Relaxed structures: amorphous SiO2/HfO2 with an oxide layer of 75% Pa and 25% Li

Each slab has the added oxide between SiO2 below and HfO2 above. Learned potentials melted, quenched and relaxed it. DFT then relaxed only its middle, for up to 12 steps.

A slab (Hf24Li2O112Pa6Si24), relaxed in r2SCAN:
168
Lattice="10.5 0 0 0 10.5 0 0 0 29" pbc="T T F"
O 1.109 0.936 5.132
O 3.78 10.468 5.053
O 9.047 0.356 5.343
O 6.567 9.819 5.312
O 8.426 7.992 5.471
Si 2.573 0.771 5.813
Si 8.095 9.594 5.844
Si 10.237 1.318 5.967
O 10.096 2.97 5.977
O 6.473 6.124 5.969
Si 5.128 10.182 5.978
O 3.135 2.263 6.152
O 8.878 5.301 6.216
Si 7.968 6.648 6.326
O 5.051 3.951 6.497
O 5.435 1.147 6.659
Si 4.541 2.48 6.948
Si 9.962 4.317 6.94
O 4.681 8.892 6.863
Si 5.628 5.337 7.12
O 0.673 5.413 7.219
O 2.347 10.496 7.249
O 10.433 0.871 7.522
O 8.275 9.634 7.457
O 2.32 7.533 7.638
O 4.578 6.407 7.727
O 7.896 7.128 7.895
Si 3.906 7.888 7.876
Si 0.96 6.769 8.113
O 10.276 7.886 8.101
O 6.603 4.826 8.318
Si 1.273 0.52 8.353
O 9.624 3.639 8.386
Si 8.754 8.41 8.409
O 4.354 2.448 8.554
O 1.792 1.952 8.873
O 3.824 8.222 9.455
Si 3.112 2.552 9.584
O 1.561 6.54 9.658
O 1.024 10.083 9.667
Si 6.862 5.316 9.836
Si 9.201 3.677 9.933
O 8.49 8.716 9.948
O 8.135 2.467 10.206
O 2.615 3.982 10.184
O 8.418 5.08 10.193
O 6.341 6.814 10.283
Si 2.828 7.315 10.421
O 3.499 1.588 10.816
O 0.031 3.62 10.82
O 5.855 4.607 10.967
O 3.859 6.436 11.329
Si 1.168 9.657 11.251
Si 1.474 4.112 11.383
O 2.159 8.401 11.407
Si 5.433 6.124 11.495
Si 8.659 9.204 11.479
O 8.324 0.255 11.552
Si 7.737 1.747 11.614
O 10.256 9.025 11.815
O 6.18 1.597 12.069
O 1.358 5.542 12.089
O 1.665 0.368 12.195
Si 2.732 1.596 12.24
O 1.934 2.982 12.477
O 7.856 8.338 12.57
O 8.441 2.66 12.726
O 6.087 6.425 12.945
O 3.876 1.515 13.369
O 9.281 5.579 13.425
Si 5.475 1.791 13.52
Pa 0.424 6.811 13.6
Si 6.792 7.722 13.679
O 1.47 8.484 14.068
O 5.565 8.685 14.054
O 5.935 3.151 14.291
Pa 8.5 3.827 14.447
O 5.892 0.784 14.742
O 10.435 2.779 14.674
O 1.48 5.455 14.891
O 7.599 7.431 15.06
O 9.757 10.091 15.505
O 8.126 1.849 15.614
O 10.297 7.507 15.74
Hf 5.036 9.688 15.68
O 3.148 10.167 15.738
Hf 1.19 9.296 15.895
Pa 1.159 3.664 16.014
O 9.638 4.732 16.087
O 7.21 4.181 16.218
Hf 6.214 2.387 16.306
O 3.141 2.945 16.536
Li 1.195 6.451 16.516
O 1.148 0.894 16.733
O 2.302 7.838 16.749
Pa 9.342 0.798 17.043
Pa 8.58 7.704 17.012
O 5.155 0.725 17.148
Hf 3.116 1.005 17.444
O 5.222 8.652 17.409
O 7.77 9.722 17.438
O 1.727 5.051 17.69
O 7.244 6.183 17.685
Hf 8.495 4.382 17.844
O 10.428 9.242 17.836
O 10.252 2.918 17.856
O 7.662 2.404 17.99
O 5.24 3.113 18.018
O 4.387 5.995 18.223
O 9.716 6.17 18.274
Hf 3.544 7.872 18.256
Hf 3.506 4.137 18.539
O 2.689 9.874 18.646
O 2.564 2.228 18.947
Pa 6.331 9.711 19.429
Hf 6.04 6.114 19.458
O 7.386 7.842 19.524
O 7.379 4.503 19.602
Hf 0.856 5.957 19.588
O 2.074 7.563 19.6
Hf 0.901 9.366 19.612
Hf 6.364 2.586 19.654
Hf 0.79 2.724 19.686
O 7.535 0.769 19.839
O 0.079 0.803 19.92
O 5.023 0.926 20.038
O 2.139 4.422 20.042
Li 8.727 6.627 19.994
O 4.87 7.912 20.03
O 4.893 4.331 20.14
O 10.063 4.347 20.122
O 10.163 7.814 20.19
O 0.852 2.609 21.75
O 0.856 6.105 21.748
O 0.854 9.607 21.749
O 6.105 2.61 21.755
O 6.105 6.111 21.756
O 6.108 9.606 21.754
O 8.826 2.61 21.943
O 3.578 6.113 21.95
O 8.828 6.113 21.942
O 8.829 9.61 21.944
O 3.58 2.612 21.951
O 3.577 9.614 21.951
Hf 4.694 0.862 22.243
Hf 9.943 0.862 22.231
Hf 4.694 4.364 22.24
Hf 9.942 4.361 22.229
Hf 4.692 7.864 22.242
Hf 9.944 7.861 22.23
Hf 2.107 2.611 23.336
Hf 7.359 2.609 23.337
Hf 2.106 6.109 23.336
Hf 7.361 6.111 23.337
Hf 2.104 9.61 23.337
Hf 7.362 9.608 23.337
O 0.814 0.861 23.704
O 6.067 0.86 23.712
O 0.813 4.362 23.704
O 6.066 4.364 23.712
O 0.812 7.861 23.704
O 6.066 7.866 23.712
O 3.253 0.862 23.767
O 8.509 0.86 23.759
O 3.254 4.361 23.764
O 8.507 4.361 23.756
O 3.252 7.861 23.765
O 8.509 7.859 23.76

A slab (Hf24Li2O112Pa6Si24), relaxed in r2SCAN:
168
Lattice="10.5 0 0 0 10.5 0 0 0 29" pbc="T T F"
O 0.8 4.905 5.242
O 2.121 7.28 5.225
O 3.674 9.359 5.531
O 4.831 1.484 5.635
O 0.813 2.128 5.587
O 10.127 7.461 5.596
O 3.021 3.514 5.702
Si 0.868 6.426 5.809
O 6.137 9.443 5.866
Si 1.425 3.586 5.99
O 0.05 10.174 6
Si 4.831 10.38 6.109
Si 3.241 7.932 6.197
Si 4.372 2.923 6.391
O 5.405 4.219 6.375
O 4.287 6.705 6.382
O 6.742 6.724 6.618
Si 9.913 8.779 6.55
Si 0.687 0.964 6.737
O 8.355 8.876 6.78
Si 6.857 8.357 6.862
Si 5.452 5.758 6.989
O 1.055 6.288 7.428
O 2.126 0.716 7.479
O 1.073 3.748 7.565
O 2.691 8.242 7.715
O 4.603 10.493 7.702
O 4.023 2.496 7.934
O 10.264 1.556 7.96
O 0.096 8.623 8.012
Si 3.498 0.993 8.332
Si 1.317 7.613 8.318
O 6.269 8.581 8.348
O 5.309 5.519 8.595
Si 0.381 2.865 8.72
O 8.279 10.068 9.346
O 9.564 3.442 9.444
Li 8.707 1.36 9.468
O 7.292 4.27 9.625
Si 6.843 9.394 9.661
O 3.201 0.609 9.833
O 1.316 7.163 9.861
O 1.407 2.659 9.963
Si 5.896 4.966 9.965
O 9.429 6.025 10.017
O 5.816 0.009 10.332
Si 8.75 4.574 10.288
O 10.309 0.785 10.713
O 4.634 4.242 10.797
Si 0.121 6.761 10.898
O 7.305 8.573 11.008
O 6.146 6.013 11.209
O 7.787 1.123 11.337
Si 0.835 1.867 11.279
Si 3.272 0.174 11.367
O 3.689 6.73 11.548
O 10.137 8.144 11.575
O 2.941 9.139 11.636
Pa 8.919 9.858 11.603
Si 6.182 0.826 11.816
O 8.692 4.341 11.872
Si 4.717 5.547 11.871
O 2.037 1.036 12.031
O 0.546 5.726 12.079
O 4.499 0.803 12.161
Li 4.373 2.883 12.373
O 0.41 2.772 12.54
O 6.173 2.381 12.597
Si 3.42 7.927 12.597
O 6.704 10.428 13.187
O 4.512 5.004 13.346
O 4.691 8.393 13.491
O 9.776 0.3 13.586
Pa 9.969 4.585 13.553
O 2.391 7.324 13.701
O 3.326 2.735 14.008
Pa 1.669 1.499 14.443
O 8.562 3.256 14.457
O 2.143 9.98 14.499
Pa 6.843 2.09 14.573
O 9.142 6.286 14.612
Hf 5.844 9.352 14.761
O 1.175 3.785 14.864
Pa 3.285 4.555 15.109
O 7.338 8.132 15.127
Si 9.537 10.4 15.126
O 9.902 8.815 15.265
O 5.398 0.816 15.377
Si 8.819 7.592 15.511
O 8.059 0.301 15.687
O 5.296 3.577 15.663
Pa 2.488 8.161 15.681
O 0.101 0.847 15.95
O 1.17 6.501 15.945
O 4.021 6.248 15.956
O 4.316 9.142 16.162
O 2.572 1.439 16.365
O 7.179 2.43 16.867
O 8.935 7.35 17.12
Si 5.839 3.287 17.188
O 2.601 4.534 17.494
Hf 4.113 0.478 17.557
O 2.284 9.631 17.583
O 6.107 4.754 17.785
O 9.549 4.93 17.754
Hf 0.878 5.867 17.845
O 6.082 10.193 17.82
Hf 0.98 0.73 17.926
Hf 7.837 0.68 17.916
O 2.65 7.13 17.903
O 6.045 7.227 17.874
O 9.601 10.163 17.895
O 4.805 2.385 18.005
Hf 7.745 6.041 18.213
Hf 4.374 6.055 18.208
O 0.605 2.579 18.496
O 2.725 1.391 18.89
O 8.402 2.063 19.128
O 0.547 7.449 19.098
Hf 2.577 3.366 19.234
Hf 9.525 3.597 19.34
Hf 6.027 8.691 19.301
Hf 9.518 8.738 19.34
Hf 2.539 8.567 19.36
O 4.217 9.918 19.504
O 7.89 7.521 19.553
O 0.953 4.737 19.705
O 4.056 4.733 19.689
O 4.322 7.457 19.683
O 7.76 10.006 19.723
O 7.983 4.869 19.792
O 0.84 9.991 19.753
O 2.562 3.579 21.404
O 6.059 3.581 21.406
O 9.56 3.575 21.408
O 2.561 8.827 21.42
O 6.059 8.829 21.421
O 9.56 8.825 21.419
O 9.561 0.848 21.613
O 2.561 0.853 21.608
O 6.064 0.853 21.61
O 2.56 6.105 21.605
O 6.066 6.105 21.61
O 9.563 6.103 21.606
Hf 0.811 4.991 21.89
Hf 4.312 4.993 21.89
Hf 7.813 4.991 21.894
Hf 0.813 10.239 21.904
Hf 4.311 10.241 21.904
Hf 7.81 10.239 21.906
Hf 2.562 2.33 22.99
Hf 6.062 2.329 22.991
Hf 9.562 2.325 22.992
Hf 2.562 7.572 23
Hf 6.064 7.574 23.001
Hf 9.563 7.571 23
O 0.812 1.181 23.422
O 4.312 1.182 23.421
O 7.812 1.18 23.425
O 0.814 3.62 23.361
O 4.308 3.621 23.361
O 7.808 3.618 23.363
O 0.811 6.425 23.421
O 4.312 6.426 23.419
O 7.817 6.425 23.424
O 0.812 8.867 23.375
O 4.31 8.867 23.375
O 7.807 8.865 23.377

A slab (Hf24Li2O112Pa6Si24), relaxed in r2SCAN:
168
Lattice="10.5 0 0 0 10.5 0 0 0 29" pbc="T T F"
O 8.537 1.519 5.156
O 7.627 9.33 5.193
O 7.318 6.586 5.258
O 8.149 4.062 5.431
O 9.685 7.836 5.388
O 0.241 3.421 5.499
O 1.026 5.926 5.663
Si 9.214 2.897 5.816
O 5.529 4.662 5.803
Si 8.112 7.9 5.823
Si 7.677 0.293 5.887
Si 7.079 5.138 5.993
O 2.837 4.144 6.051
Si 0.442 7.311 6.241
O 6.146 0.677 6.321
Si 1.261 4.443 6.3
O 1.574 8.473 6.507
Si 4.309 4.074 6.729
O 4.557 2.524 7.041
O 8.451 0.153 7.305
O 9.367 2.627 7.413
O 7.882 7.853 7.444
Si 5.653 1.527 7.64
O 7.405 5.312 7.585
O 10.353 6.924 7.692
O 3.285 7.091 7.805
O 0.984 4.418 7.92
Si 2.449 8.462 7.891
Si 8.473 1.536 8.173
O 7.002 2.208 8.243
O 4.376 4.827 8.164
O 3.362 9.729 8.238
Si 7.291 6.694 8.433
O 5.745 7.101 8.581
Si 4.351 6.326 8.739
O 5.192 0.718 8.935
Si 10.454 7.838 9.07
O 1.458 8.384 9.158
O 9.476 9.099 9.282
Si 1.062 3.958 9.446
O 9.217 1.232 9.587
Si 4.116 10.228 9.581
O 1.58 2.494 9.858
O 7.676 6.199 9.915
O 10.105 4.181 10.256
O 1.744 5.17 10.326
O 3.994 6.599 10.317
O 10.171 6.891 10.316
O 4.82 9.077 10.443
Si 9.398 10.274 10.4
O 3.095 0.496 10.547
Si 0.279 5.568 10.943
Si 2.634 1.956 11.018
O 3.847 3.012 10.986
Li 9.785 2.478 11.075
Si 6.885 5.797 11.297
Si 4.662 7.719 11.324
O 8.036 10.223 11.251
O 0.185 10.368 11.347
O 5.884 4.522 11.358
O 6.104 7.126 11.747
O 6.063 1.922 11.919
Si 5.107 3.23 11.99
O 8.064 5.402 12.296
O 2.024 1.857 12.519
O 0.118 5.731 12.504
O 3.916 8.082 12.691
O 9.545 1.83 12.881
Pa 7.499 0.786 13.012
Si 9.185 6.069 13.219
Hf 0.631 0.317 13.299
O 9.072 7.651 13.343
O 4.481 3.316 13.523
O 7.026 9.258 13.651
O 2.058 9.566 13.77
O 7.541 2.932 14.092
Si 3.079 8.349 14.071
O 0.992 4.064 14.205
O 9.353 10.07 14.156
O 2.233 6.984 14.299
Si 8.403 8.727 14.346
Hf 2.614 2.855 14.541
O 9.222 5.361 14.626
O 6.177 0.815 14.78
O 0.971 1.61 14.886
Pa 9.698 3.065 14.861
Li 5.871 9.407 15.272
O 3.994 8.59 15.416
Pa 5.958 2.69 15.537
Pa 1.02 6.039 15.686
O 7.959 8.281 15.826
O 3.834 1.878 15.853
O 2.756 4.441 15.886
O 0.008 7.843 15.966
O 5.514 4.586 16.164
O 8.661 2.064 16.364
O 10.298 4.436 16.5
O 2.611 6.639 17.262
Hf 3.756 8.427 17.509
O 2.602 10.101 17.616
O 5.603 2.429 17.727
Pa 3.982 4.868 17.662
Pa 9.167 8.282 17.692
O 5.183 9.904 17.807
O 7.94 10.132 17.795
O 5.108 6.791 17.918
O 10.429 10.092 17.941
Hf 3.884 1.124 18.044
O 0.131 6.442 18.009
O 3.04 2.98 18.124
O 0.176 2.79 18.179
Hf 9.169 1.281 18.326
Hf 9.5 4.673 18.308
O 8.024 6.082 18.261
O 8.138 3.295 18.675
O 2.604 8.256 19.325
O 2.582 4.955 19.441
Hf 6.453 6.66 19.444
O 7.766 8.269 19.435
Hf 6.556 9.938 19.383
Hf 1.333 9.984 19.41
Hf 6.467 2.768 19.529
Hf 1.541 2.952 19.54
Hf 1.438 6.644 19.522
O 2.535 1.137 19.645
O 5.551 4.702 19.719
O 7.71 1.128 19.763
O 5.153 1.151 19.881
O 0.068 8.254 19.919
O 10.497 1.14 20.007
O 0.053 4.728 20.006
O 5.322 8.287 20.004
O 1.195 2.962 21.612
O 6.442 2.967 21.591
O 1.193 6.467 21.614
O 6.44 6.471 21.593
O 1.194 9.969 21.613
O 6.44 9.978 21.589
O 3.913 2.969 21.795
O 9.167 2.964 21.799
O 3.911 6.471 21.791
O 9.168 6.467 21.802
O 3.911 9.97 21.793
O 9.167 9.966 21.797
Hf 5.03 1.22 22.074
Hf 10.285 1.216 22.094
Hf 5.029 4.72 22.075
Hf 10.282 4.715 22.096
Hf 5.028 8.222 22.072
Hf 10.283 8.218 22.096
Hf 2.449 2.966 23.194
Hf 7.69 2.965 23.18
Hf 2.449 6.468 23.194
Hf 7.69 6.468 23.181
Hf 2.449 9.968 23.194
Hf 7.691 9.969 23.178
O 6.397 4.722 23.548
O 6.398 8.227 23.543
O 1.154 1.22 23.571
O 3.598 1.217 23.611
O 6.398 1.224 23.55
O 8.84 1.214 23.613
O 1.152 4.717 23.57
O 3.597 4.72 23.609
O 8.836 4.715 23.612
O 1.154 8.219 23.571
O 3.598 8.218 23.61
O 8.838 8.219 23.614

A slab (Hf24Li2O112Pa6Si24), relaxed in r2SCAN:
168
Lattice="10.5 0 0 0 10.5 0 0 0 29" pbc="T T F"
O 0.289 7.352 5.222
O 8.168 8.371 5.221
O 7.539 0.433 5.38
O 8.546 5.795 5.43
O 2.95 8.216 5.427
O 5.524 9.154 5.352
O 7.878 3.098 5.756
Si 9.219 7.242 5.755
Si 7.068 9.426 5.822
O 3.415 0.221 6.082
O 9.895 1.526 6.149
O 10.325 4.081 6.127
Si 1.636 7.568 6.148
Si 4.06 9.236 6.081
Si 8.732 4.411 6.248
Si 8.265 1.59 6.257
O 1.94 2.366 6.276
Si 0.412 2.685 6.692
O 2.099 6.208 6.921
Si 2.875 1.327 7.126
O 1.203 8.597 7.338
O 9.375 7.399 7.372
O 7.112 9.356 7.454
O 4.313 8.902 7.633
O 7.849 1.303 7.836
O 4.19 2.051 7.772
O 8.316 4.594 7.792
Si 10.303 8.498 8.136
O 9.588 9.929 8.086
O 1.874 0.763 8.316
O 0.317 2.795 8.321
O 5.764 4.244 8.321
O 3.12 4.274 8.346
Si 2.657 5.803 8.396
Si 8.041 10.284 8.422
Si 4.426 3.384 8.675
Si 7.15 4.91 8.851
O 3.954 6.67 8.852
O 7.279 6.531 9.143
Si 4.229 8.25 9.08
Si 1.135 1.827 9.354
O 1.5 5.919 9.522
O 10.333 7.876 9.654
O 5.633 8.331 9.78
O 7.8 9.489 9.831
Si 7.131 7.901 10.008
O 3.309 9.065 10.118
O 4.575 2.992 10.247
O 7.435 4.118 10.203
O 2.094 2.706 10.316
Si 0.283 6.484 10.406
O 0.281 1.045 10.47
O 9.693 5.328 10.692
Si 3.415 2.408 11.233
Si 8.59 4.261 11.298
O 3.545 0.807 11.429
O 9.223 2.802 11.527
O 6.871 1.049 11.597
O 7.438 7.78 11.569
Si 3.702 9.701 11.601
Si 10.066 1.463 11.9
O 0.738 7.017 11.872
O 9.454 10.453 12.131
Li 0.611 9.147 12.237
O 5.158 9.323 12.236
Pa 7.354 9.985 12.403
O 2.595 8.939 12.521
O 7.856 4.831 12.622
O 3.332 3.207 12.65
Li 5.817 7.527 12.816
O 0.268 1.888 13.313
Si 0.854 6.743 13.477
O 10.179 5.827 14.012
O 2.295 6.161 13.95
O 3.161 0.203 14.124
O 7.456 7.667 14.121
O 0.741 8.225 14.156
O 8.352 0.71 14.341
Hf 8.281 5.707 14.291
O 5.828 0.784 14.563
Pa 2.863 3.968 14.65
O 4.718 7.663 14.708
Pa 2.798 8.666 14.715
Si 4.278 0.787 15.112
O 8.609 3.96 15.325
Pa 9.877 2.158 15.359
Si 7.191 0.681 15.474
O 3.851 2.265 15.52
O 0.989 3.599 15.6
Hf 6.346 7.786 15.785
O 0.41 0.418 16.015
O 7.142 5.954 16.012
O 3.911 4.808 16.069
O 7.228 9.687 16.154
O 4.284 10.024 16.163
O 7.592 1.882 16.439
O 2.19 8.495 16.823
Pa 7.519 4.165 17.512
O 9.684 2.885 17.615
Pa 0.484 9.625 17.733
O 5.65 3.09 17.755
O 5.871 8.243 17.789
O 9.123 8.27 17.781
O 9.334 5.446 17.921
O 9.178 0.318 18.029
O 2.304 3.112 17.957
O 5.74 5.543 18.041
O 2.225 5.643 17.983
O 2.376 0.305 18.054
O 5.816 0.33 18.155
Hf 4.007 4.352 18.18
Hf 4.107 9.73 18.193
Hf 0.623 4.285 18.254
Hf 7.533 9.612 18.343
O 7.637 2.934 19.342
O 0.662 8.126 19.314
Hf 9.223 6.913 19.386
O 3.892 8.114 19.369
Hf 9.36 1.742 19.467
Hf 2.314 1.761 19.491
Hf 5.818 1.842 19.47
Hf 2.27 6.901 19.505
Hf 5.821 6.918 19.463
O 4.079 2.918 19.717
O 0.529 0.41 19.846
O 0.536 2.959 19.778
O 7.514 8.169 19.752
O 4.05 0.394 19.938
O 0.497 5.631 19.918
O 4.018 5.622 19.923
O 7.556 5.677 19.868
O 7.576 0.448 19.971
O 2.293 1.55 21.586
O 5.789 1.547 21.585
O 9.292 1.544 21.585
O 2.285 6.798 21.581
O 5.792 6.795 21.582
O 9.294 6.795 21.583
O 2.29 4.271 21.776
O 5.792 4.27 21.776
O 9.292 4.267 21.772
O 2.292 9.524 21.777
O 5.791 9.52 21.774
O 9.292 9.519 21.774
Hf 0.542 0.14 22.068
Hf 4.042 0.14 22.069
Hf 7.542 0.137 22.067
Hf 0.54 5.389 22.065
Hf 4.041 5.387 22.064
Hf 7.543 5.386 22.065
Hf 2.291 2.804 23.169
Hf 5.791 2.802 23.168
Hf 9.292 2.803 23.167
Hf 2.29 8.052 23.165
Hf 5.791 8.052 23.164
Hf 9.292 8.052 23.166
O 0.542 1.512 23.54
O 4.042 1.513 23.541
O 7.541 1.511 23.537
O 0.541 6.761 23.538
O 4.037 6.762 23.532
O 7.543 6.761 23.535
O 0.539 3.954 23.594
O 4.041 3.954 23.594
O 7.543 3.953 23.595
O 0.54 9.203 23.595
O 4.042 9.202 23.594
O 7.541 9.202 23.594

A slab (Hf24Li2O112Pa6Si24), relaxed in r2SCAN:
168
Lattice="10.5 0 0 0 10.5 0 0 0 29" pbc="T T F"
O 8.62 4.161 5.038
O 5.714 4.137 5.23
O 0.747 5.16 5.196
O 2.702 7.331 5.323
O 5.277 7.773 5.509
O 7.341 6.293 5.647
O 3.892 2.138 5.658
Si 7.195 4.681 5.708
O 3.81 9.864 5.835
Si 10.064 4.243 5.857
O 3.202 4.806 5.946
Si 2.022 5.938 5.912
Si 4.367 3.67 6.08
Si 3.845 8.242 6.077
O 0.061 2.708 6.206
O 7.486 8.92 6.295
Si 6.628 7.547 6.363
O 9.301 0.423 6.476
Si 3.911 0.792 6.616
Si 8.727 9.537 7.127
O 7.202 4.192 7.246
O 9.757 8.275 7.209
Si 9.943 1.676 7.331
O 9.688 4.899 7.309
O 1.394 6.51 7.295
O 2.667 0.768 7.626
O 5.21 1.019 7.612
O 4.679 3.568 7.67
O 3.847 7.892 7.681
O 6.277 7.185 7.93
Si 0.535 7.675 8.015
Si 8.517 4.153 8.166
O 8.979 2.593 8.282
O 1.433 8.998 8.259
O 0.371 0.977 8.462
Si 5.148 2.332 8.598
O 8.257 10.079 8.577
Si 1.675 0.043 8.663
Si 4.896 7.31 8.788
O 6.51 2.601 9.409
O 8.38 5.044 9.43
O 10.437 7.234 9.499
O 5.713 8.802 9.579
O 4.04 2.057 9.791
Si 7.221 9.512 9.795
O 4.485 6.264 9.914
O 2.26 0.103 10.145
O 8.124 8.311 10.482
O 7.207 0.428 10.717
Si 9.471 7.477 10.807
Si 3.328 1.1 10.894
Si 7.038 2.062 10.868
Si 8.126 4.818 10.988
O 8.207 3.202 11.248
O 6.694 5.505 11.165
Si 5.172 5.929 11.412
O 9.241 5.918 11.527
O 4.329 0.007 11.586
O 5.95 2.377 12.024
O 2.502 1.857 12.053
O 4.511 4.632 12.136
O 10.193 8.101 12.1
O 2.304 7.437 12.211
O 5.094 7.297 12.255
Pa 3.737 8.867 12.771
O 0.115 0.782 12.972
Si 5.437 3.565 13.009
Pa 0.74 6.391 13.19
Si 1.587 1.172 13.279
Li 9.625 9.789 13.254
O 6.688 4.452 13.627
O 2.45 10.247 13.653
O 0.074 4.663 13.837
O 4.714 2.866 14.251
O 2.427 5.496 14.438
O 1.789 2.209 14.555
O 3.491 7.909 14.726
O 8.358 9.101 14.733
O 0.41 7.645 14.944
Si 6.596 5.258 15.057
O 5.052 5.814 15.132
Si 3.554 6.344 15.244
O 7.645 6.444 15.235
Pa 1.056 3.749 15.754
Pa 8.84 8.026 16.189
O 6.702 4.165 16.257
Pa 4.969 2.638 16.384
Pa 1.775 8.717 16.395
O 6.487 1.33 16.531
O 10.308 5.152 16.499
O 10.418 9.83 16.459
O 10.199 2.334 16.562
O 3.292 3.899 16.608
O 3.06 10.222 16.646
O 2.953 6.587 16.735
Li 8.269 2.788 16.79
O 0.574 7.427 17.827
Hf 10.457 0.83 17.892
O 7.984 9.187 17.969
O 1.802 1.77 18.117
O 8.392 6.671 18.114
O 8.493 1.291 18.307
O 4.791 1.496 18.31
O 5.142 4.04 18.34
O 5.128 6.555 18.332
O 8.469 4.101 18.437
O 1.465 4.517 18.42
Hf 3.424 5.351 18.378
O 4.951 9.47 18.445
Hf 6.675 0.257 18.48
O 1.441 9.712 18.516
Hf 10.124 5.467 18.568
Hf 6.779 5.422 18.744
Hf 3.211 0.231 18.773
O 2.962 6.998 19.554
O 10.39 1.715 19.823
Hf 1.533 2.947 19.84
Hf 4.913 8.028 19.815
Hf 8.411 8.166 19.826
Hf 8.565 2.693 19.892
Hf 1.209 8.163 19.853
O 6.701 1.672 19.986
Hf 4.962 2.785 19.964
O 6.768 6.916 20.131
O 10.132 6.851 20.088
O 3.319 4.256 20.23
O 3.196 1.686 20.25
O 10.218 4.173 20.305
O 10.055 9.396 20.3
O 6.773 9.487 20.277
O 6.688 4.197 20.359
O 3.212 9.396 20.356
O 1.447 3.045 21.976
O 8.454 3.045 21.976
O 4.945 3.05 21.974
O 1.45 8.294 21.984
O 4.949 8.299 21.982
O 8.458 8.294 21.985
O 1.446 0.322 22.179
O 4.947 0.324 22.174
O 8.45 0.321 22.178
O 1.448 5.573 22.177
O 4.95 5.577 22.169
O 8.45 5.574 22.174
Hf 3.199 4.462 22.458
Hf 6.699 4.463 22.457
Hf 10.2 4.46 22.462
Hf 3.196 9.711 22.466
Hf 6.697 9.711 22.466
Hf 10.199 9.709 22.47
Hf 1.447 1.8 23.564
Hf 4.946 1.8 23.558
Hf 8.448 1.797 23.562
Hf 1.45 7.045 23.569
Hf 4.951 7.047 23.564
Hf 8.452 7.044 23.567
O 3.196 3.095 23.933
O 6.696 3.094 23.928
O 10.197 3.093 23.938
O 3.198 8.343 23.94
O 6.701 8.342 23.938
O 10.203 8.341 23.947
O 3.198 0.654 23.989
O 6.695 0.654 23.986
O 10.196 0.652 23.992
O 3.203 5.9 23.986
O 6.7 5.9 23.985
O 10.199 5.899 23.99
